Relaxed structures from a DFT study of the aqueous equilibrium [Al(H2O)6]³⁺ + H2PO2⁻ ⇌ [Al(H2PO2)(H2O)5]²⁺ + H2O; ligand, in any protonation state: hypophosphite

They can include metastable forms and fragments. Learned potentials proposed many of the starting structures.

A dissolved species (1 Al, 12 H, 7 O and 1 P atoms, charge +2, singlet), relaxed in B3LYP-D4 in a continuum of water:
21
pbc="F F F"
Al -0.452 -0.134 0.012
O 1.238 -0.608 -0.471
P 2.657 -0.046 -0.235
O 2.728 0.997 0.854
H 3.114 0.461 -1.463
H 3.479 -1.149 0.043
O 0.171 1.011 1.401
O -0.55 1.372 -1.215
O -1.145 -1.305 -1.33
O -0.635 -1.563 1.304
O -2.279 0.301 0.451
H 1.16 1.193 1.358
H -0.3 1.831 1.623
H -0.557 1.197 -2.172
H 0.047 2.127 -1.071
H -2.065 -1.258 -1.64
H -0.588 -1.607 -2.068
H -0.644 -2.482 0.985
H -0.077 -1.543 2.101
H -2.64 1.176 0.23
H -2.66 0.028 1.303

A dissolved species (1 Al, 12 H, 7 O and 1 P atoms, charge +2, singlet), relaxed in B3LYP-D4 in a continuum of water:
21
pbc="F F F"
Al -0.353 -0.247 -0.189
O 1.891 2.264 0.686
P 2.44 0.857 0.662
O 1.435 -0.198 0.15
H 2.857 0.447 1.939
H 3.577 0.754 -0.153
O -2.24 -0.402 -0.558
O -0.129 -0.224 -2.113
O -0.273 -2.155 -0.238
O -0.488 1.651 -0.202
O -0.87 -0.298 1.684
H 0.326 2.119 0.161
H -2.6 -0.14 -1.422
H -2.898 -0.177 0.121
H 0.315 -0.975 -2.541
H 0.212 0.585 -2.531
H -1.063 -2.715 -0.161
H 0.479 -2.631 0.153
H -1.289 2.108 0.102
H -0.662 -1.093 2.205
H -0.667 0.47 2.245

A dissolved species (1 Al, 12 H, 7 O and 1 P atoms, charge +2, singlet), relaxed in B3LYP-D4 in a continuum of water:
21
pbc="F F F"
Al -0.173 -0.056 0.343
O -0.68 0.272 -1.375
P 0.021 0.295 -2.75
O 1.368 -0.386 -2.76
H -0.87 -0.295 -3.66
H 0.121 1.639 -3.145
O 1.402 -0.967 -0.211
O -1.121 -1.742 0.389
O 0.803 1.617 0.486
O -1.77 0.811 0.941
O 0.269 -0.361 2.202
H -0.626 -2.578 0.436
H -1.88 1.132 1.852
H 0.999 0.119 2.629
H 2.221 -0.928 0.309
H 1.77 1.615 0.592
H 0.24 -1.253 2.588
H 0.455 2.344 1.03
H 1.618 -0.844 -1.187
H -1.913 -1.843 0.943
H -2.255 1.409 0.348

A dissolved species with 12 outer waters (1 Al, 36 H, 19 O and 1 P atoms, charge +2, singlet), relaxed in B3LYP-D4 in a continuum of water:
57
pbc="F F F"
Al 0.412 -0.464 0.085
O 2.518 2.48 0.146
P 3.13 1.1 -0.029
O 2.218 -0.056 0.389
H 4.307 0.981 0.724
H 3.511 0.919 -1.368
O -1.441 -0.853 -0.102
O 0.592 -0.283 -1.787
O 0.837 -2.322 -0.107
O -0.057 1.424 0.171
O 0.211 -0.681 1.972
H 0.716 2.029 0.225
H -1.86 -1.07 -0.978
H -2.136 -0.597 0.57
H 1.121 -0.917 -2.348
H 0.498 0.576 -2.291
H 0.373 -2.794 -0.849
H 0.768 -2.908 0.703
H -0.716 1.728 0.856
H -0.508 -1.235 2.347
H 0.362 0.09 2.59
O 1.429 3.954 -1.884
H 1.857 3.474 -1.133
H 0.803 4.566 -1.469
O -2.389 -1.473 -2.506
H -3.311 -1.764 -2.567
H -2.334 -0.618 -3.014
O -0.396 -3.375 -2.264
H -0.747 -4.277 -2.306
H -1.156 -2.769 -2.438
O -1.693 2.118 2.163
H -1.004 1.974 2.858
H -2.015 3.026 2.272
O -2.207 0.903 -3.781
H -1.362 1.357 -3.555
H -2.907 1.508 -3.489
O 0.49 1.408 3.587
H 0.595 1.25 4.537
H 1.168 2.095 3.333
O 0.621 -3.829 2.068
H 0.398 -4.754 1.882
H -0.165 -3.46 2.524
O -3.141 -0.188 1.811
H -2.793 -0.809 2.477
H -2.735 0.68 2.038
O 1.78 -2.078 -3.329
H 1.097 -2.742 -3.084
H 2.613 -2.425 -2.974
O 0.319 1.909 -3.229
H 0.844 1.841 -4.041
H 0.675 2.708 -2.748
O -1.629 -2.403 3.121
H -2.347 -2.972 2.8
H -1.685 -2.44 4.09
O 2.246 3.255 2.753
H 1.871 4.148 2.786
H 2.354 3.052 1.792
